Relaxed point defects in SrGa2SeS3 (Fddd)

Each is one defect in a periodic cell, named by the atoms that it adds and removes. Nearby atoms may have rearranged, and its site needn't be the most stable one. Unless it was free, the lattice is the bulk crystal's, which may come from another functional.

Sr in place of one Se atom (Ga16S24Se7Sr9, charge +4), loosely relaxed in r2SCAN:
56
Lattice="0 -10.4032 -6.1901 0 10.4032 -6.1901 10.6439 0 -6.1901" pbc="T T T"
Ga 9.675 -0.186 -16.383
S 7.261 -0.016 -15.553
S 10.573 1.679 -15.574
Ga 5.427 1.211 -14.467
Ga 10.553 -6.228 -14.362
Sr 8.01 -2.598 -13.839
Ga 10.627 1.263 -13.338
S 7.106 -5.185 -12.457
Se 7.167 5.199 -12.479
S 5.184 -1.988 -12.353
S 8.908 0.064 -12.365
S 10.586 -3.157 -12.262
S 5.347 1.62 -12.266
S 10.622 -6.796 -12.207
Ga 5.46 -4.124 -11.379
Ga 10.612 -1.05 -11.331
Sr 7.899 -7.633 -10.872
Ga 10.619 -4.923 -10.869
Ga 5.401 -0.23 -10.937
Sr 8.041 2.665 -10.898
Sr 2.636 -2.762 -10.806
Sr 2.687 2.633 -10.801
Ga 5.417 5.446 -10.848
Ga 10.408 6.274 -10.353
S 5.365 3.59 -9.5
Se 3.519 -0.051 -9.368
S 5.574 7.206 -9.442
S 5.331 -7.154 -9.284
S 0.008 -1.995 -9.345
Se 7.175 0.053 -9.296
Se 1.805 5.18 -9.315
S 1.611 -5.058 -9.241
Se 8.854 -5.146 -9.25
S 5.206 -3.581 -9.199
S 8.791 5.209 -9.241
Sr 2.937 7.771 -8.308
Ga 10.137 0.376 -8.13
Ga 5.313 -5.444 -7.816
Sr 7.959 -2.603 -7.763
Ga 5.344 0.316 -7.722
Ga 0.03 5.007 -7.677
Sr 2.597 -2.498 -7.256
Ga 5.366 4.087 -7.32
S 5.364 -1.571 -6.418
S 5.278 2.038 -6.289
S 3.651 5.286 -6.277
S 0.115 6.908 -6.314
Se 3.546 -5.205 -6.181
Se 8.808 0.096 -6.217
S 0.067 3.337 -6.181
S 1.698 0.111 -6.124
Sr 2.721 2.683 -4.678
Ga 5.515 -1.125 -4.233
S 3.822 0.028 -3.179
S 0.091 2.132 -3.071
S 0.069 -1.533 -2.91

Sr in place of one Se atom (Ga16S24Se7Sr9, charge -2), loosely relaxed in r2SCAN:
56
Lattice="0 -10.4032 -6.1901 0 10.4032 -6.1901 10.6439 0 -6.1901" pbc="T T T"
S 7.04 0.002 -15.496
S 10.467 1.668 -15.481
S 10.547 -1.994 -15.417
Ga 10.603 -6.384 -14.498
Ga 5.4 1.223 -14.457
Sr 7.906 -2.65 -13.933
Ga 10.497 4.935 -13.835
Ga 10.52 1.163 -13.336
S 5.091 -2.322 -12.728
Se 7.077 5.23 -12.507
S 6.951 -5.297 -12.394
S 10.546 -6.811 -12.256
S 10.509 -3.219 -12.32
S 8.798 -0.014 -12.284
S 5.364 1.656 -12.259
S 10.566 3.261 -12.341
Sr 3.324 -0.301 -12.161
Ga 5.163 -4.157 -11.451
Ga 10.535 -1.146 -11.264
Sr 7.945 -7.952 -10.975
Ga 10.449 -4.953 -10.916
Ga 5.281 5.421 -10.914
Sr 7.999 2.68 -10.799
Ga 0.532 -0.202 -10.705
Ga 6.198 -0.58 -10.61
Sr 2.464 2.608 -10.63
Ga 10.621 6.408 -10.273
S 5.242 3.596 -9.487
S 5.356 7.142 -9.503
S 5.256 -7.159 -9.334
S 1.687 -5.184 -9.267
Se 8.71 -5.177 -9.26
Se 1.619 5.103 -9.332
S 8.885 5.222 -9.306
S 5.188 -3.574 -9.248
Se 3.536 0.06 -9.185
S 10.642 1.974 -9.242
Se 7.437 0.634 -8.655
Sr 2.657 7.524 -8.135
Ga 5.245 -5.429 -7.889
Sr 2.502 -2.533 -7.747
Sr 8.09 -2.345 -7.672
Ga 5.326 0.357 -7.657
Ga 5.227 3.991 -7.25
S 5.254 -1.569 -6.368
Se 3.439 -5.233 -6.252
S 3.443 5.058 -6.264
S 0.065 6.825 -6.33
S 1.586 0.002 -6.126
S 5.107 1.993 -6.136
Se 9.214 -0.071 -6.007
Sr 2.525 2.595 -4.589
Ga 5.326 -1.114 -4.161
S 3.618 -0.028 -2.994
S 0.034 -1.614 -2.92
Ga 0.575 0.309 -1.369

Sr in place of one Se atom (Ga16S24Se7Sr9, charge +3, atomic moments summing to 0.5 μB), relaxed in r2SCAN:
56
Lattice="0 -10.4032 -6.1901 0 10.4032 -6.1901 10.6439 0 -6.1901" pbc="T T T"
S 7.083 0.059 -15.466
Ga 5.343 1.184 -14.458
Ga 10.531 -6.257 -14.386
Sr 7.981 -2.511 -13.947
Ga 10.636 1.206 -13.426
S 7.141 -5.187 -12.431
S 8.883 0.075 -12.404
Se 7.127 5.225 -12.441
S 10.526 -3.173 -12.31
S 5.214 -1.978 -12.324
S 10.597 -6.799 -12.221
S 5.29 1.638 -12.241
Ga 5.496 -4.126 -11.359
Ga 10.555 -1.072 -11.361
Ga 10.571 -4.925 -10.89
Ga 5.403 -0.204 -10.928
Sr 8.033 2.69 -10.929
Sr 7.934 -7.771 -10.791
Sr 2.691 -2.765 -10.77
Ga 0.2 -0.212 -10.788
Sr 2.664 2.628 -10.778
Ga 5.364 5.488 -10.81
Ga 10.492 6.31 -10.317
S 5.367 3.62 -9.471
S 0.017 1.647 -9.448
Se 1.797 5.235 -9.357
S 5.442 7.24 -9.391
S 5.283 -7.148 -9.264
S 0.116 -1.988 -9.328
Se 3.563 -0.043 -9.314
S 10.633 2.109 -9.29
S 8.814 5.265 -9.269
S 1.644 -5.154 -9.249
Se 8.839 -5.178 -9.234
S 5.228 -3.576 -9.173
Se 7.187 0.081 -9.246
S 10.604 -1.537 -9.141
Ga 9.871 0.363 -8.212
Sr 2.795 7.842 -8.226
Ga 5.285 -5.454 -7.799
Sr 7.958 -2.614 -7.71
Ga 5.35 0.315 -7.654
Ga 0.052 4.988 -7.698
Ga 5.396 4.1 -7.286
Sr 2.569 -2.511 -7.245
S 5.341 -1.554 -6.346
S 3.674 5.293 -6.252
S 0.159 6.874 -6.314
Se 3.518 -5.207 -6.166
S 5.293 2.051 -6.247
S 0.06 3.287 -6.247
Se 8.914 -0.005 -6.11
S 1.668 0.081 -6.125
Sr 2.678 2.669 -4.665
Ga 5.395 -1.05 -4.149
S 3.631 0.065 -3.138

Sr in place of one Se atom (Ga16S24Se7Sr9, charge +1, atomic moments summing to 0.6 μB), relaxed in r2SCAN:
56
Lattice="0 -10.4032 -6.1901 0 10.4032 -6.1901 10.6439 0 -6.1901" pbc="T T T"
S 10.622 1.606 -15.665
S 7.045 0.057 -15.45
Ga 10.596 -6.327 -14.454
Ga 5.302 1.18 -14.458
Sr 8.016 -2.51 -13.969
Ga 10.617 1.179 -13.474
S 7.093 -5.18 -12.437
S 8.879 0.072 -12.392
Se 7.126 5.235 -12.448
S 5.147 -1.963 -12.347
S 5.227 1.637 -12.25
S 10.583 -6.757 -12.243
S 10.492 -3.127 -12.242
Ga 5.438 -4.103 -11.382
Ga 10.558 -1.007 -11.253
Ga 0.341 -0.226 -11.021
Ga 10.568 -4.911 -10.876
Ga 5.325 -0.205 -10.904
Sr 2.539 2.535 -10.89
Sr 8.055 2.634 -10.853
Sr 7.97 -7.848 -10.834
Sr 2.612 -2.654 -10.814
Ga 5.357 5.48 -10.819
Ga 10.485 6.344 -10.278
S 5.332 3.613 -9.484
Se 1.791 5.18 -9.35
S 5.42 7.243 -9.402
S 5.273 -7.145 -9.27
S 1.679 -5.102 -9.256
S 0.043 -1.979 -9.337
Se 3.467 -0.03 -9.289
Se 7.103 0.04 -9.319
S 8.834 5.215 -9.269
Se 8.82 -5.174 -9.237
S 5.208 -3.555 -9.194
Sr 2.724 7.857 -8.232
Ga 5.287 -5.427 -7.819
Sr 8.066 -2.49 -7.715
Ga 5.321 0.301 -7.699
Ga 0.026 4.963 -7.699
Sr 2.481 -2.518 -7.283
Ga 5.351 4.092 -7.292
S 5.304 -1.566 -6.369
S 5.25 2.041 -6.267
S 0.022 3.259 -6.251
S 3.63 5.284 -6.254
S 0.139 6.841 -6.309
Se 3.511 -5.206 -6.177
Se 8.901 0.04 -6.192
S 1.654 0.087 -6.132
Sr 2.608 2.673 -4.638
Ga 5.379 -1.047 -4.18
S 3.61 0.062 -3.17
S 0.023 2.045 -3.05
S 0.042 -1.497 -2.888
Ga 0.315 0.384 -1.384

Sr in place of one Se atom (Ga16S24Se7Sr9, charge -1, atomic moments summing to 0.7 μB), relaxed in r2SCAN:
56
Lattice="0 -10.4032 -6.1901 0 10.4032 -6.1901 10.6439 0 -6.1901" pbc="T T T"
S 10.555 -1.966 -15.453
S 7.028 0.009 -15.474
S 10.458 1.679 -15.484
Ga 10.61 -6.364 -14.49
Ga 5.364 1.201 -14.463
Sr 7.983 -2.633 -13.947
Ga 10.531 4.943 -13.833
Ga 10.522 1.164 -13.337
S 5.248 -2.183 -12.546
Se 7.088 5.183 -12.467
S 6.996 -5.273 -12.382
S 10.554 -6.809 -12.253
S 10.535 -3.211 -12.324
Sr 3.13 -0.308 -12.277
S 8.815 -0.007 -12.279
S 10.587 3.267 -12.348
S 5.261 1.619 -12.245
Ga 5.239 -4.152 -11.395
Ga 10.558 -1.14 -11.262
Sr 7.951 -7.91 -10.895
Ga 10.47 -4.948 -10.921
Ga 5.306 5.414 -10.858
Ga 0.418 -0.156 -10.763
Sr 8.04 2.654 -10.775
Ga 5.801 -0.407 -10.724
Sr 2.455 2.622 -10.633
S 5.286 3.569 -9.463
S 5.391 7.144 -9.427
S 5.238 -7.166 -9.303
S 1.705 -5.182 -9.254
Se 8.737 -5.176 -9.251
S 10.609 2.003 -9.271
Se 1.643 5.105 -9.334
S 8.905 5.238 -9.316
S 5.225 -3.572 -9.202
Se 3.535 0.033 -9.237
Se 7.359 0.281 -8.908
Sr 2.7 7.495 -8.142
Ga 5.248 -5.433 -7.849
Sr 2.491 -2.551 -7.736
Sr 8.126 -2.455 -7.62
Ga 5.329 0.29 -7.645
Ga 5.28 4.01 -7.242
S 5.242 -1.602 -6.337
S 3.52 5.12 -6.257
S 0.124 6.837 -6.328
Se 3.461 -5.221 -6.203
S 5.187 1.979 -6.177
S 1.603 0.013 -6.146
Se 9.08 0.009 -6.1
Sr 2.534 2.603 -4.608
Ga 5.33 -1.126 -4.137
Ga 0.008 6.416 -4.083
S 3.589 -0.045 -2.996
S 0.065 -1.623 -2.919
Ga 0.485 0.348 -1.412

Sr in place of one Ga atom (Ga15S24Se8Sr9, charge -1), loosely relaxed in r2SCAN:
56
Lattice="0 -10.4032 -6.1901 0 10.4032 -6.1901 10.6439 0 -6.1901" pbc="T T T"
Ga 10.617 -0.13 -17.121
S 10.592 1.884 -16.145
S 10.595 -1.834 -15.576
S 7.105 0.027 -15.455
Ga 10.635 -6.218 -14.527
Ga 5.386 1.139 -14.386
Sr 7.96 -2.592 -13.832
Se 1.838 -0.009 -12.467
S 10.597 -6.769 -12.384
S 7.005 -5.188 -12.367
Se 7.149 5.182 -12.398
S 10.587 -3.289 -12.339
S 5.269 -1.988 -12.299
S 5.397 1.615 -12.184
S 8.725 -0.31 -12.007
Ga 5.28 -4.072 -11.32
Ga 10.627 -1.263 -11.223
Sr 7.89 -7.782 -10.922
Ga 10.62 -5.009 -10.908
Sr 2.658 2.607 -10.932
Sr 8.128 2.559 -10.871
Ga 5.31 -0.26 -10.849
Ga 5.374 5.473 -10.769
S 5.39 3.602 -9.439
S 8.914 5.305 -9.362
Se 8.849 -5.244 -9.262
S 1.725 -5.099 -9.331
Se 1.796 5.19 -9.311
S 5.388 7.205 -9.324
S 5.279 -7.193 -9.217
Se 3.461 0.017 -9.245
Se 7.054 0.037 -9.216
S 5.276 -3.593 -9.116
Ga 5.328 -5.465 -7.783
Sr 7.986 -2.61 -7.773
Sr 2.721 7.796 -7.788
Sr 2.6 -2.601 -7.632
Ga 5.269 0.271 -7.636
Ga 0.026 4.943 -7.632
Sr 0.065 0.729 -7.507
Ga 5.292 4.091 -7.243
S 0.04 6.893 -6.369
S 5.351 -1.605 -6.312
Se 8.788 0.021 -6.308
Se 3.546 -5.179 -6.16
S 5.223 2.018 -6.22
S 0.066 3.275 -6.184
S 3.577 5.208 -6.201
S 1.933 -0.372 -5.759
Sr 2.613 2.554 -4.644
Ga 0.004 6.424 -4.179
Ga 5.361 -1.104 -4.113
S 0.036 2.03 -3.077
S 3.684 0.017 -3.013
S 0.012 -1.681 -2.833
Ga 0.005 0.283 -1.652

Ga in place of one S atom (Ga17S23Se8Sr8, charge +1), loosely relaxed in r2SCAN:
56
Lattice="0 -10.4032 -6.1901 0 10.4032 -6.1901 10.6439 0 -6.1901" pbc="T T T"
S 10.611 -1.903 -15.648
S 7.128 0.084 -15.533
Ga 5.398 1.168 -14.46
Ga 10.613 -6.336 -14.405
Sr 7.999 -2.531 -13.932
Se 1.892 -0.029 -12.65
S 6.987 -5.141 -12.409
S 5.28 -1.956 -12.35
Se 7.134 5.207 -12.411
S 10.569 -3.289 -12.324
S 10.581 -6.889 -12.206
S 8.936 -0.027 -12.213
S 5.403 1.64 -12.248
Ga 5.273 -4.035 -11.338
Ga 10.612 -1.263 -11.255
Sr 2.767 2.651 -11.162
Ga 0.055 -0.277 -11.149
Sr 7.779 -7.748 -10.989
Ga 10.61 -5.016 -10.867
Ga 5.239 -0.227 -10.938
Sr 8.026 2.636 -10.793
Ga 5.371 5.523 -10.786
S 5.337 3.645 -9.469
S 5.42 7.255 -9.355
Se 6.951 0.034 -9.278
Se 3.328 0.14 -9.275
Se 1.786 5.041 -9.298
S 8.926 5.241 -9.259
S 5.287 -7.142 -9.235
Se 8.839 -5.334 -9.24
S 1.712 -5.193 -9.201
S 5.245 -3.539 -9.14
S 10.587 -1.743 -9.077
Ga 0.638 0.793 -9.137
Ga 10.639 0.235 -7.938
Ga 5.308 -5.406 -7.801
Sr 7.93 -2.617 -7.771
Sr 2.741 7.736 -7.849
Sr 2.532 -2.56 -7.696
Ga 5.202 0.321 -7.652
Ga 0.018 4.893 -7.642
Ga 5.256 4.152 -7.276
Ga 0.126 1.108 -6.858
S 5.261 -1.558 -6.363
Se 8.805 0.066 -6.342
S 5.19 2.065 -6.26
S 0.04 6.787 -6.333
Se 3.535 -5.073 -6.176
S 3.554 5.244 -6.192
S 0.047 3.26 -6.088
S 1.793 -0.127 -5.827
Sr 2.679 2.641 -4.557
Ga 5.373 -1.065 -4.162
Ga 0.025 6.292 -4.134
S 3.691 0.036 -3.071
S 0.003 2.013 -3.093

Ga in place of one S atom (Ga17S23Se8Sr8, charge +3), loosely relaxed in r2SCAN:
56
Lattice="0 -10.4032 -6.1901 0 10.4032 -6.1901 10.6439 0 -6.1901" pbc="T T T"
S 10.563 -1.902 -15.555
S 7.082 0.094 -15.491
Ga 5.345 1.204 -14.471
Ga 10.634 -6.36 -14.3
Sr 7.91 -2.54 -13.862
S 6.999 -5.134 -12.364
S 5.294 -1.948 -12.354
Se 7.173 5.274 -12.409
S 10.59 -3.17 -12.34
S 8.936 0.052 -12.31
S 5.348 1.678 -12.262
Se 1.643 -0.021 -12.239
S 10.61 -6.861 -12.105
Ga 10.405 9.021 -11.57
Ga 5.255 -4.037 -11.341
Ga 10.637 -1.136 -11.274
Ga 5.299 -0.199 -10.998
Sr 2.84 2.754 -10.963
Sr 7.767 -7.741 -10.923
Ga 10.621 -4.902 -10.909
Sr 8.021 2.688 -10.825
Ga 5.411 5.556 -10.774
S 5.388 3.673 -9.454
Se 8.819 -5.209 -9.297
Se 3.443 0.048 -9.293
Se 6.968 0.091 -9.312
Ga 0.934 0.308 -9.318
Se 1.804 5.262 -9.318
S 5.405 7.273 -9.334
S 5.284 -7.112 -9.242
S 8.949 5.235 -9.175
S 1.766 -5.24 -9.108
S 5.205 -3.543 -9.147
Sr 7.796 -2.585 -7.938
Ga 5.335 -5.403 -7.786
Ga 10.56 0.325 -7.84
Ga 0 4.927 -7.805
Sr 2.809 7.857 -7.81
Sr 2.657 -2.626 -7.616
Ga 5.278 0.324 -7.605
Ga 5.284 4.173 -7.263
Ga 0.036 1.149 -7.088
S 5.255 -1.548 -6.334
Se 8.694 -0.064 -6.309
S 5.22 2.081 -6.252
S 0.049 3.277 -6.285
S 3.552 5.259 -6.218
S 0.099 6.819 -6.175
Se 3.573 -5.096 -6.144
S 1.754 -0.008 -6.094
Sr 2.697 2.658 -4.601
Ga 5.346 -1.05 -4.126
Ga 0.083 6.166 -3.993
S 3.622 0.064 -3.075
S 0.007 2.042 -3.045
S 0.013 -1.609 -2.878

Ga in place of one S atom (Ga17S23Se8Sr8, charge -1), relaxed in r2SCAN:
56
Lattice="0 -10.4032 -6.1901 0 10.4032 -6.1901 10.6439 0 -6.1901" pbc="T T T"
Ga 10.381 -0.017 -16.905
S 10.524 -1.977 -15.587
S 7.061 0.061 -15.543
Ga 5.354 1.164 -14.461
Ga 10.639 -6.318 -14.427
Sr 8.028 -2.54 -13.927
Ga 10.604 1.066 -13.336
S 7.019 -5.172 -12.4
S 5.331 -1.959 -12.356
Se 1.745 -0.002 -12.36
Se 7.148 5.195 -12.414
S 10.552 -3.251 -12.272
S 5.445 1.624 -12.259
S 10.642 -6.825 -12.224
S 8.87 -0.068 -12.177
Ga 5.308 -4.038 -11.36
Ga 10.622 -1.179 -11.245
Sr 2.844 2.723 -11.088
Sr 7.836 -7.826 -11.008
Ga 5.298 -0.24 -10.903
Sr 8.102 2.601 -10.803
Ga 5.382 5.549 -10.794
Ga 10.615 6.346 -10.325
S 5.391 3.662 -9.477
S 5.272 -7.15 -9.253
S 1.707 -5.172 -9.258
Se 7.052 0.013 -9.277
Se 3.444 0.072 -9.335
Ga 0.589 1.831 -9.325
S 8.908 5.196 -9.269
Se 1.876 5.317 -9.294
S 5.397 7.259 -9.341
Se 8.923 -5.446 -9.217
S 5.303 -3.552 -9.161
Ga 5.328 -5.411 -7.817
Sr 8.012 -2.648 -7.798
Sr 2.455 -2.498 -7.758
Ga 10.638 0.253 -7.756
Ga 5.242 0.286 -7.708
Sr 2.698 7.88 -7.706
Ga 0.139 4.872 -7.614
Ga 5.283 4.128 -7.272
S 5.236 -1.577 -6.371
S 0.035 6.791 -6.351
Se 8.697 -0.002 -6.348
S 5.204 2.039 -6.284
Se 3.556 -5.021 -6.206
S 3.585 5.241 -6.203
S 0.051 3.258 -6.059
S 1.721 -0.078 -6.004
Ga 0.028 -4.987 -4.653
Sr 2.614 2.596 -4.625
Ga 5.313 -1.078 -4.173
S 3.626 0.035 -3.063
S 0.033 1.985 -3.016
S 0.015 -1.657 -2.866

Ga in place of one S atom (Ga17S23Se8Sr8, charge -3), loosely relaxed in r2SCAN:
56
Lattice="0 -10.4032 -6.1901 0 10.4032 -6.1901 10.6439 0 -6.1901" pbc="T T T"
Ga 10.022 -1.822 -15.658
S 7.014 0.057 -15.38
Ga 5.267 1.185 -14.416
Sr 7.865 -2.631 -13.761
Se 1.911 0.257 -12.563
S 7.006 -5.191 -12.265
S 10.569 -3.22 -12.299
S 5.238 -1.978 -12.268
S 8.897 -0.069 -12.293
Se 7.124 5.24 -12.347
S 10.611 -6.792 -12.174
S 5.354 1.665 -12.2
Ga 5.267 -4.064 -11.258
Ga 10.633 -1.112 -11.291
Sr 8.266 2.625 -10.972
Ga 5.333 -0.206 -10.868
Ga 0.084 -0.126 -10.905
Ga 10.622 -4.918 -10.834
Sr 8.018 -7.788 -10.691
Sr 2.591 2.652 -10.728
Ga 5.339 5.497 -10.722
Ga 0.132 -3.956 -10.096
S 0.01 1.725 -9.39
S 5.378 3.626 -9.393
Se 7.14 0.032 -9.301
Se 1.814 5.303 -9.276
S 5.308 7.239 -9.294
S 5.293 -7.13 -9.211
Se 8.848 -5.128 -9.2
Se 3.539 0.027 -9.24
S 8.962 5.096 -9.232
S 1.841 -5.358 -9.142
S 5.269 -3.543 -9.07
Ga 0.026 -6.375 -8.218
Ga 0.014 -0.082 -7.873
Sr 2.47 -2.606 -7.772
Ga 5.298 -5.422 -7.745
Ga 5.371 0.298 -7.662
Sr 2.653 7.882 -7.691
Ga 0.05 4.985 -7.556
Sr 8.128 -2.509 -7.531
Ga 5.328 4.09 -7.189
Se 8.814 0.318 -6.393
S 5.37 -1.576 -6.32
S 0.092 3.217 -6.297
S 0.111 6.857 -6.261
S 5.294 2.015 -6.193
S 3.592 5.228 -6.185
Se 3.524 -5.152 -6.116
S 1.752 -0.116 -6.136
Sr 2.547 2.615 -4.763
Ga 5.359 -1.077 -4.115
S 3.598 0.036 -3.138
S 0.086 2.005 -3.138
S 0.038 -1.592 -2.898
Ga 0.034 0.35 -1.664

Ga in place of one S atom (Ga17S23Se8Sr8, charge +2, atomic moments summing to 0.6 μB), relaxed in r2SCAN:
56
Lattice="0 -10.4032 -6.1901 0 10.4032 -6.1901 10.6439 0 -6.1901" pbc="T T T"
Ga 10.603 -1.265 -17.746
S 10.611 -1.86 -15.567
S 7.101 0.099 -15.495
Ga 5.355 1.192 -14.459
Ga 10.624 -6.363 -14.326
Sr 7.934 -2.52 -13.862
Se 1.816 -0.084 -12.5
S 6.995 -5.135 -12.365
Se 7.158 5.251 -12.411
S 10.585 -3.214 -12.347
S 5.3 -1.942 -12.335
S 8.902 0.008 -12.221
S 5.362 1.658 -12.249
S 10.596 -6.876 -12.13
Ga 5.261 -4.027 -11.333
Ga 10.616 -1.186 -11.264
Sr 2.796 2.686 -11.032
Sr 7.779 -7.75 -10.932
Ga 10.617 -4.936 -10.895
Ga 5.265 -0.207 -10.934
Sr 8.014 2.67 -10.812
Ga 5.397 5.545 -10.781
S 5.362 3.67 -9.455
Ga 0.677 0.605 -9.383
S 5.441 7.274 -9.351
Se 8.827 -5.231 -9.269
Se 3.389 0.09 -9.284
Se 6.984 0.082 -9.286
Se 1.794 5.186 -9.304
S 5.276 -7.119 -9.231
S 8.926 5.234 -9.169
S 1.737 -5.214 -9.122
S 5.214 -3.538 -9.136
S 10.63 -1.681 -9.076
Sr 7.832 -2.575 -7.869
Ga 10.628 0.281 -7.901
Sr 2.833 7.81 -7.87
Ga 5.314 -5.399 -7.784
Ga 0.004 4.916 -7.741
Sr 2.617 -2.557 -7.638
Ga 5.236 0.334 -7.648
Ga 5.28 4.162 -7.258
Ga 0.025 1.116 -7.012
S 5.268 -1.539 -6.351
Se 8.805 -0.034 -6.294
S 5.222 2.074 -6.251
S 0.032 3.293 -6.197
S 3.556 5.26 -6.209
S 0.06 6.843 -6.179
Se 3.549 -5.081 -6.145
S 1.748 -0.039 -5.97
Sr 2.683 2.653 -4.605
Ga 5.371 -1.046 -4.151
Ga 0.04 6.219 -3.991
S 3.656 0.056 -3.098
S 0.011 2.034 -3.074

Ga in place of one S atom (Ga17S23Se8Sr8, charge -2, atomic moments summing to 0.4 μB), relaxed in r2SCAN:
56
Lattice="0 -10.4032 -6.1901 0 10.4032 -6.1901 10.6439 0 -6.1901" pbc="T T T"
Ga 10.625 -0.075 -17.118
S 10.602 1.743 -15.572
Ga 10.563 -1.782 -15.528
S 7.042 0.025 -15.434
Ga 5.295 1.152 -14.419
Ga 10.615 0.073 -13.956
Sr 7.952 -2.635 -13.831
Se 1.868 0.245 -12.531
Se 7.124 5.235 -12.361
S 7.019 -5.188 -12.301
S 10.603 -3.217 -12.285
S 5.302 -1.987 -12.297
S 8.893 -0.082 -12.293
S 10.602 -6.78 -12.17
S 5.366 1.634 -12.213
Ga 5.291 -4.063 -11.278
Ga 10.64 -1.128 -11.271
Sr 8.221 2.621 -10.965
Ga 5.336 -0.232 -10.877
Ga 10.625 -4.915 -10.815
Sr 7.971 -7.761 -10.727
Sr 2.586 2.643 -10.712
Ga 5.344 5.475 -10.731
S 5.372 3.605 -9.404
Se 3.521 -0.003 -9.27
Se 7.133 0.039 -9.3
Se 1.807 5.301 -9.25
S 5.344 7.22 -9.307
S 5.271 -7.168 -9.222
S 1.762 -5.267 -9.188
Se 8.845 -5.135 -9.201
S 8.904 5.124 -9.22
S 5.285 -3.573 -9.08
Ga 0.007 -6.339 -8.2
Ga 5.309 -5.456 -7.758
Sr 2.596 -2.613 -7.657
Ga 5.339 0.3 -7.683
Sr 2.666 7.877 -7.665
Sr 8.074 -2.525 -7.628
Ga 0.029 4.974 -7.548
Ga 5.322 4.094 -7.205
Se 8.786 0.28 -6.379
S 5.349 -1.577 -6.333
S 0.058 3.21 -6.282
S 5.267 2.014 -6.214
S 3.596 5.236 -6.182
S 0.054 6.861 -6.241
Se 3.531 -5.194 -6.126
S 1.719 -0.072 -6.138
Sr 2.529 2.642 -4.754
Ga 5.347 -1.101 -4.125
Ga 0.013 6.406 -3.951
S 3.612 0.018 -3.124
S 0.052 2.038 -3.112
S 0.039 -1.59 -2.884
Ga 0.024 0.358 -1.661

Ga in place of one Se atom (Ga17S24Se7Sr8, charge +1), relaxed in r2SCAN:
56
Lattice="0 -10.4032 -6.1901 0 10.4032 -6.1901 10.6439 0 -6.1901" pbc="T T T"
S 10.614 1.662 -15.64
S 7.046 0.023 -15.473
Ga 10.577 -6.268 -14.399
Ga 5.333 1.148 -14.428
Sr 8.019 -2.561 -13.944
S 7.058 -5.177 -12.359
S 10.603 -3.217 -12.351
S 8.938 0.035 -12.382
Se 7.116 5.2 -12.397
S 5.442 -1.965 -12.338
S 10.6 -6.818 -12.219
S 5.324 1.635 -12.217
Ga 5.33 -4.055 -11.326
Ga 0.363 -0.067 -11.018
Ga 10.608 -4.933 -10.889
Ga 2.21 -1.82 -10.93
Ga 5.418 -0.233 -10.928
Sr 8.069 2.687 -10.896
Sr 7.921 -7.783 -10.799
Sr 2.646 2.625 -10.759
Ga 5.34 5.467 -10.766
S 0.114 -1.941 -9.409
S 5.37 3.596 -9.43
S 1.695 -5.237 -9.253
Se 8.841 -5.199 -9.26
Se 3.623 0.021 -9.297
S 10.629 2.066 -9.276
Se 1.81 5.26 -9.325
S 8.896 5.279 -9.292
S 5.381 7.2 -9.324
S 5.279 -7.183 -9.234
S 10.631 -1.565 -9.155
Se 7.196 0.068 -9.218
S 5.283 -3.579 -9.116
Ga 9.797 0.311 -8.253
Ga 5.294 -5.46 -7.789
Sr 2.781 7.789 -7.799
Sr 7.96 -2.654 -7.688
Sr 2.607 -2.646 -7.664
Ga 0.035 4.956 -7.698
Ga 5.377 0.272 -7.586
Ga 0.023 1.155 -7.265
Ga 5.352 4.11 -7.232
S 5.304 -1.601 -6.305
S 0.069 3.238 -6.258
S 0.041 6.828 -6.345
Se 3.521 -5.212 -6.152
S 1.728 -0.001 -6.221
S 5.291 2.023 -6.212
S 3.626 5.23 -6.209
Se 8.883 -0.005 -6.127
Ga 0.002 -1.13 -5.199
Sr 2.67 2.613 -4.656
Ga 5.319 -1.107 -4.094
Ga 0.016 6.332 -4.128
S 3.589 0.013 -3.035

Ga in place of one Se atom (Ga17S24Se7Sr8, charge +3), loosely relaxed in r2SCAN:
56
Lattice="0 -10.4032 -6.1901 0 10.4032 -6.1901 10.6439 0 -6.1901" pbc="T T T"
Ga 9.421 -0.191 -16.335
S 10.608 1.571 -15.641
S 7.199 -0.092 -15.536
Ga 10.627 -6.236 -14.402
Ga 5.377 1.221 -14.441
Sr 7.982 -2.686 -13.812
S 7.024 -5.175 -12.41
S 5.345 -1.987 -12.37
S 8.967 0.029 -12.388
Se 7.184 5.192 -12.44
S 5.399 1.619 -12.247
Ga 5.297 -4.075 -11.353
Ga 1.554 -0.923 -11.16
Sr 7.887 -7.608 -10.952
Ga 5.413 -0.269 -10.954
Sr 8.09 2.663 -10.897
Sr 2.734 2.665 -10.832
Ga 5.402 5.438 -10.824
Ga 10.611 6.23 -10.422
S 0.032 -1.96 -9.455
S 5.392 3.577 -9.479
Se 3.572 -0.033 -9.381
S 5.446 7.164 -9.371
S 5.36 -7.173 -9.281
Se 8.895 -5.184 -9.301
S 1.698 -5.148 -9.292
Se 7.183 0.048 -9.278
Se 1.857 5.233 -9.347
S 8.899 5.241 -9.3
S 5.284 -3.586 -9.16
Ga 10.05 0.315 -8.206
Sr 2.843 7.769 -7.867
Ga 5.36 -5.448 -7.819
Sr 7.947 -2.656 -7.793
Ga 5.369 0.284 -7.667
Ga 0.074 4.978 -7.732
Sr 2.668 -2.623 -7.65
Ga 5.312 4.099 -7.292
Ga 0.048 1.197 -7.187
S 5.331 -1.619 -6.4
S 0.09 6.875 -6.378
S 5.286 2.017 -6.27
S 0.105 3.286 -6.253
Se 3.572 -5.21 -6.206
S 0.018 -3.196 -6.174
S 1.771 0.032 -6.211
Se 8.755 0.06 -6.244
S 3.6 5.221 -6.245
S 0.001 -6.815 -6.045
Ga 0.05 -1.116 -5.205
Ga 0.029 -4.922 -4.729
Sr 2.725 2.643 -4.684
Ga 5.403 -1.21 -4.203
S 3.784 -0.007 -3.102
S 0.084 2.086 -3.084
S 0.063 -1.58 -2.961
